Relaxed structures from a DFT study of atomic I adsorbed on Si-terminated CoSi2(111) precovered with 7.2 I per nm²

They can include metastable forms and reference structures, such as a clean host or a free molecule. Learned potentials proposed many of the starting structures, and made any amorphous part.

A slab (Co36I9Si72), relaxed in rev-vdW-DF2 with the first 54 atoms held:
117
Lattice="11.3475 0 0 -5.6737 9.8272 0 0 0 27.5" pbc="T T F"
Si 0 2.184 6
Si 3.783 2.184 6
Si 7.565 2.184 6
Si -1.891 5.46 6
Si 1.891 5.46 6
Si 5.674 5.46 6
Si -3.782 8.735 6
Si 0 8.735 6
Si 3.783 8.735 6
Co 1.891 1.092 6.772
Co 5.674 1.092 6.772
Co 9.456 1.092 6.772
Co 0 4.368 6.772
Co 3.783 4.368 6.772
Co 7.565 4.368 6.772
Co -1.891 7.643 6.772
Co 1.891 7.643 6.772
Co 5.674 7.643 6.772
Si 0 0 7.544
Si 3.783 0 7.544
Si 7.565 0 7.544
Si -1.891 3.276 7.544
Si 1.891 3.276 7.544
Si 5.674 3.276 7.544
Si -3.783 6.552 7.544
Si 0 6.552 7.544
Si 3.783 6.552 7.544
Si 1.891 1.092 9.088
Si 5.674 1.092 9.088
Si 9.456 1.092 9.088
Si 0 4.368 9.088
Si 3.783 4.368 9.088
Si 7.565 4.368 9.088
Si -1.891 7.643 9.088
Si 1.891 7.643 9.088
Si 5.674 7.643 9.088
Co 0 0 9.861
Co 3.783 0 9.861
Co 7.565 0 9.861
Co -1.891 3.276 9.861
Co 1.891 3.276 9.861
Co 5.674 3.276 9.861
Co -3.783 6.552 9.861
Co 0 6.552 9.861
Co 3.783 6.552 9.861
Si 0 2.184 10.633
Si 3.783 2.184 10.633
Si 7.565 2.184 10.633
Si -1.891 5.46 10.633
Si 1.891 5.46 10.633
Si 5.674 5.46 10.633
Si -3.782 8.735 10.633
Si 0 8.735 10.633
Si 3.783 8.735 10.633
Si 3.766 0.01 12.166
Si 7.548 0.01 12.166
Si 11.33 0.01 12.166
Si 1.874 3.286 12.166
Si 5.657 3.286 12.166
Si 9.439 3.286 12.166
Si -0.017 6.561 12.166
Si 3.766 6.561 12.166
Si 7.548 6.562 12.166
Co -0.016 2.193 12.968
Co 3.766 2.193 12.968
Co 7.549 2.193 12.968
Co -1.908 5.469 12.968
Co 1.875 5.469 12.968
Co 5.658 5.469 12.968
Co -3.799 8.745 12.968
Co -0.016 8.745 12.968
Co 3.766 8.745 12.968
Si 1.875 1.102 13.699
Si 5.657 1.102 13.699
Si 9.439 1.102 13.7
Si -0.017 4.378 13.699
Si 3.766 4.378 13.699
Si 7.548 4.377 13.699
Si -1.908 7.653 13.699
Si 1.875 7.653 13.699
Si 5.657 7.653 13.7
Si -0.013 2.192 15.224
Si 3.77 2.192 15.224
Si 7.552 2.191 15.224
Si -1.904 5.468 15.224
Si 1.879 5.467 15.224
Si 5.661 5.467 15.224
Si -3.795 8.743 15.224
Si -0.013 8.743 15.224
Si 3.77 8.744 15.224
Co 1.848 1.117 16.068
Co 5.63 1.117 16.068
Co 9.413 1.118 16.068
Co -0.044 4.393 16.068
Co 3.739 4.394 16.068
Co 7.522 4.393 16.068
Co -1.935 7.669 16.068
Co 1.848 7.669 16.068
Co 5.63 7.669 16.068
Si 3.754 0.017 16.532
Si 7.537 0.016 16.532
Si 11.32 0.017 16.532
Si 1.863 3.292 16.532
Si 5.646 3.292 16.531
Si 9.428 3.293 16.531
Si -0.028 6.568 16.532
Si 3.754 6.568 16.531
Si 7.537 6.568 16.532
I 2.503 0.741 18.681
I 6.286 0.738 18.681
I 10.068 0.74 18.681
I 0.612 4.016 18.68
I 4.396 4.014 18.681
I 8.176 4.016 18.681
I -1.28 7.292 18.68
I 2.503 7.289 18.681
I 6.285 7.291 18.681

A slab (Co36I9Si72), relaxed in rev-vdW-DF2 with the first 54 atoms held:
117
Lattice="11.3475 0 0 -5.6737 9.8272 0 0 0 27.5" pbc="T T F"
Si 0 2.184 6
Si 3.783 2.184 6
Si 7.565 2.184 6
Si -1.891 5.46 6
Si 1.891 5.46 6
Si 5.674 5.46 6
Si -3.782 8.735 6
Si 0 8.735 6
Si 3.783 8.735 6
Co 1.891 1.092 6.772
Co 5.674 1.092 6.772
Co 9.456 1.092 6.772
Co 0 4.368 6.772
Co 3.783 4.368 6.772
Co 7.565 4.368 6.772
Co -1.891 7.643 6.772
Co 1.891 7.643 6.772
Co 5.674 7.643 6.772
Si 0 0 7.544
Si 3.783 0 7.544
Si 7.565 0 7.544
Si -1.891 3.276 7.544
Si 1.891 3.276 7.544
Si 5.674 3.276 7.544
Si -3.783 6.552 7.544
Si 0 6.552 7.544
Si 3.783 6.552 7.544
Si 1.891 1.092 9.088
Si 5.674 1.092 9.088
Si 9.456 1.092 9.088
Si 0 4.368 9.088
Si 3.783 4.368 9.088
Si 7.565 4.368 9.088
Si -1.891 7.643 9.088
Si 1.891 7.643 9.088
Si 5.674 7.643 9.088
Co 0 0 9.861
Co 3.783 0 9.861
Co 7.565 0 9.861
Co -1.891 3.276 9.861
Co 1.891 3.276 9.861
Co 5.674 3.276 9.861
Co -3.783 6.552 9.861
Co 0 6.552 9.861
Co 3.783 6.552 9.861
Si 0 2.184 10.633
Si 3.783 2.184 10.633
Si 7.565 2.184 10.633
Si -1.891 5.46 10.633
Si 1.891 5.46 10.633
Si 5.674 5.46 10.633
Si -3.782 8.735 10.633
Si 0 8.735 10.633
Si 3.783 8.735 10.633
Si 0.001 0.012 12.167
Si 3.75 0.019 12.169
Si 7.557 0.015 12.166
Si 1.882 3.269 12.167
Si 5.663 3.287 12.174
Si 9.444 3.283 12.174
Si 3.786 6.55 12.168
Si -0.017 6.551 12.166
Si 7.55 6.555 12.174
Co 1.891 5.442 12.944
Co 3.798 8.745 12.944
Co -0.034 8.755 12.929
Co -0.007 2.188 12.969
Co 3.772 2.202 12.986
Co 7.554 2.19 12.972
Co -1.901 5.466 12.972
Co 5.667 5.464 12.988
Co -3.803 8.736 12.986
Si 1.879 7.65 13.57
Si 1.881 1.098 13.716
Si 5.659 1.103 13.706
Si 9.448 1.094 13.703
Si -0.006 4.374 13.703
Si 3.776 4.384 13.742
Si 7.553 4.375 13.722
Si 5.657 7.641 13.742
Si -1.908 7.651 13.706
Si -0.003 2.186 15.23
Si 7.556 2.171 15.235
Si -1.885 5.474 15.235
Si 1.909 5.473 15.217
Si 3.78 8.714 15.217
Si -0.041 8.759 15.181
Si 3.776 2.208 15.25
Si 5.623 5.489 15.267
Si -3.807 8.729 15.25
Co 1.838 7.675 15.817
Co 1.854 1.114 16.085
Co 5.634 1.11 16.081
Co 9.419 1.109 16.055
Co -0.033 4.392 16.055
Co 7.526 4.391 16.07
Co -1.927 7.669 16.081
Co 3.736 4.441 16.15
Co 5.588 7.647 16.15
Si 3.761 0.013 16.546
Si 5.65 3.288 16.545
Si 9.439 3.286 16.519
Si 0.048 6.596 16.517
Si 7.543 6.567 16.545
Si 1.877 9.764 16.517
Si 11.314 0.008 16.553
Si 1.868 3.301 16.552
Si 3.579 6.67 16.79
I 2.496 0.743 18.691
I 6.306 0.681 18.655
I 10.042 0.729 18.669
I 0.608 4.043 18.669
I 4.439 3.985 18.686
I 8.189 4.008 18.666
I -1.219 7.302 18.655
I 6.334 7.267 18.687
I 2.778 7.132 19.293

A slab (Co36I9Si72), relaxed in rev-vdW-DF2 with the first 54 atoms held:
117
Lattice="11.3475 0 0 -5.6737 9.8272 0 0 0 27.5" pbc="T T F"
Si 0 2.184 6
Si 3.783 2.184 6
Si 7.565 2.184 6
Si -1.891 5.46 6
Si 1.891 5.46 6
Si 5.674 5.46 6
Si -3.782 8.735 6
Si 0 8.735 6
Si 3.783 8.735 6
Co 1.891 1.092 6.772
Co 5.674 1.092 6.772
Co 9.456 1.092 6.772
Co 0 4.368 6.772
Co 3.783 4.368 6.772
Co 7.565 4.368 6.772
Co -1.891 7.643 6.772
Co 1.891 7.643 6.772
Co 5.674 7.643 6.772
Si 0 0 7.544
Si 3.783 0 7.544
Si 7.565 0 7.544
Si -1.891 3.276 7.544
Si 1.891 3.276 7.544
Si 5.674 3.276 7.544
Si -3.783 6.552 7.544
Si 0 6.552 7.544
Si 3.783 6.552 7.544
Si 1.891 1.092 9.088
Si 5.674 1.092 9.088
Si 9.456 1.092 9.088
Si 0 4.368 9.088
Si 3.783 4.368 9.088
Si 7.565 4.368 9.088
Si -1.891 7.643 9.088
Si 1.891 7.643 9.088
Si 5.674 7.643 9.088
Co 0 0 9.861
Co 3.783 0 9.861
Co 7.565 0 9.861
Co -1.891 3.276 9.861
Co 1.891 3.276 9.861
Co 5.674 3.276 9.861
Co -3.783 6.552 9.861
Co 0 6.552 9.861
Co 3.783 6.552 9.861
Si 0 2.184 10.633
Si 3.783 2.184 10.633
Si 7.565 2.184 10.633
Si -1.891 5.46 10.633
Si 1.891 5.46 10.633
Si 5.674 5.46 10.633
Si -3.782 8.735 10.633
Si 0 8.735 10.633
Si 3.783 8.735 10.633
Si -0.004 0.009 12.165
Si 3.804 0.014 12.167
Si 7.551 0.003 12.167
Si 1.887 3.279 12.174
Si 5.668 3.263 12.167
Si 9.454 3.277 12.174
Si -3.779 6.547 12.165
Si -0.001 6.549 12.173
Si 3.766 6.543 12.167
Co 5.662 5.436 12.947
Co 3.757 8.738 12.949
Co -3.757 8.752 12.927
Co -0.004 2.184 12.975
Co 3.78 2.195 12.988
Co 7.558 2.181 12.97
Co -1.895 5.46 12.975
Co 1.884 5.457 12.988
Co 0.008 8.73 12.988
Si 5.675 7.645 13.572
Si 1.887 1.096 13.706
Si 5.665 1.091 13.718
Si 9.446 1.088 13.706
Si -0.007 4.369 13.724
Si 3.768 4.377 13.74
Si 7.553 4.367 13.706
Si -1.894 7.645 13.708
Si 1.889 7.632 13.742
Si -0.032 2.162 15.236
Si 7.528 2.177 15.232
Si -1.938 5.465 15.237
Si 5.617 5.463 15.219
Si -3.783 8.749 15.179
Si 3.744 8.706 15.222
Si 3.749 2.199 15.251
Si 1.903 5.481 15.267
Si -0.016 8.72 15.251
Co 5.685 7.665 15.817
Co 1.888 1.1 16.081
Co 5.669 1.104 16.088
Co 9.451 1.1 16.059
Co -0.003 4.382 16.071
Co 3.788 4.431 16.148
Co 7.556 4.382 16.059
Co -1.899 7.659 16.083
Co 1.936 7.638 16.152
Si 3.762 0.003 16.548
Si 1.874 3.279 16.545
Si 9.432 3.277 16.524
Si -0.019 6.558 16.549
Si 7.475 6.588 16.52
Si 5.646 9.753 16.52
Si 5.655 3.291 16.555
Si 1.882 9.826 16.556
Si 3.947 6.662 16.796
I 1.215 0.671 18.657
I 5.025 0.732 18.693
I 8.828 0.715 18.672
I -0.667 3.998 18.669
I 3.081 3.974 18.686
I 6.913 4.031 18.67
I -2.609 7.292 18.659
I 1.187 7.257 18.69
I 4.742 7.119 19.302

A slab (Co36I8Si72), relaxed in rev-vdW-DF2 with the first 54 atoms held:
116
Lattice="11.3475 0 0 -5.6737 9.8272 0 0 0 27.5" pbc="T T F"
Si 0 2.184 6
Si 3.783 2.184 6
Si 7.565 2.184 6
Si -1.891 5.46 6
Si 1.891 5.46 6
Si 5.674 5.46 6
Si -3.782 8.735 6
Si 0 8.735 6
Si 3.783 8.735 6
Co 1.891 1.092 6.772
Co 5.674 1.092 6.772
Co 9.456 1.092 6.772
Co 0 4.368 6.772
Co 3.783 4.368 6.772
Co 7.565 4.368 6.772
Co -1.891 7.643 6.772
Co 1.891 7.643 6.772
Co 5.674 7.643 6.772
Si 0 0 7.544
Si 3.783 0 7.544
Si 7.565 0 7.544
Si -1.891 3.276 7.544
Si 1.891 3.276 7.544
Si 5.674 3.276 7.544
Si -3.783 6.552 7.544
Si 0 6.552 7.544
Si 3.783 6.552 7.544
Si 1.891 1.092 9.088
Si 5.674 1.092 9.088
Si 9.456 1.092 9.088
Si 0 4.368 9.088
Si 3.783 4.368 9.088
Si 7.565 4.368 9.088
Si -1.891 7.643 9.088
Si 1.891 7.643 9.088
Si 5.674 7.643 9.088
Co 0 0 9.861
Co 3.783 0 9.861
Co 7.565 0 9.861
Co -1.891 3.276 9.861
Co 1.891 3.276 9.861
Co 5.674 3.276 9.861
Co -3.783 6.552 9.861
Co 0 6.552 9.861
Co 3.783 6.552 9.861
Si 0 2.184 10.633
Si 3.783 2.184 10.633
Si 7.565 2.184 10.633
Si -1.891 5.46 10.633
Si 1.891 5.46 10.633
Si 5.674 5.46 10.633
Si -3.782 8.735 10.633
Si 0 8.735 10.633
Si 3.783 8.735 10.633
Si 3.809 0.021 12.17
Si 7.565 0.005 12.166
Si 11.329 0.012 12.166
Si 1.895 3.281 12.18
Si 5.669 3.262 12.173
Si 9.452 3.258 12.175
Si 0.01 6.548 12.178
Si 3.769 6.54 12.174
Si 7.563 6.543 12.17
Co -1.891 5.441 12.937
Co -3.772 8.762 12.892
Co 0 2.183 12.981
Co 3.786 2.194 12.996
Co 7.556 2.175 12.979
Co 5.664 5.439 12.956
Co 1.889 5.457 12.998
Co 0.025 8.741 12.963
Co 3.759 8.733 12.966
Si -1.892 7.644 13.626
Si 5.678 7.646 13.592
Si 1.892 1.097 13.709
Si 5.667 1.089 13.739
Si 9.45 1.086 13.718
Si -0.001 4.368 13.726
Si 7.556 4.363 13.705
Si 3.775 4.376 13.764
Si 1.887 7.631 13.757
Si -3.785 8.754 15.139
Si -0.02 2.16 15.249
Si 7.525 2.168 15.247
Si -1.926 5.455 15.2
Si 5.66 5.471 15.243
Si -0.013 8.724 15.228
Si 3.74 8.694 15.247
Si 3.758 2.173 15.269
Si 1.889 5.484 15.284
Co 5.697 7.657 15.847
Co -1.918 7.64 15.917
Co 1.901 1.086 16.084
Co 5.662 1.096 16.134
Co 9.457 1.095 16.072
Co 0.005 4.386 16.074
Co 7.578 4.378 16.055
Co 3.797 4.426 16.151
Co 1.902 7.636 16.175
Si 1.879 3.266 16.547
Si 9.445 3.278 16.52
Si 5.658 9.755 16.517
Si 5.67 3.297 16.575
Si -3.778 6.637 16.554
Si -0.106 6.582 16.582
Si -1.923 9.73 16.593
Si 1.881 9.822 16.582
Si 3.923 6.652 16.788
I 1.307 0.499 18.657
I 5.04 0.726 18.718
I 8.845 0.758 18.681
I 3.076 3.962 18.689
I -0.682 4.06 18.666
I 6.958 4.159 18.676
I 1.127 7.286 18.718
I 4.725 7.139 19.267
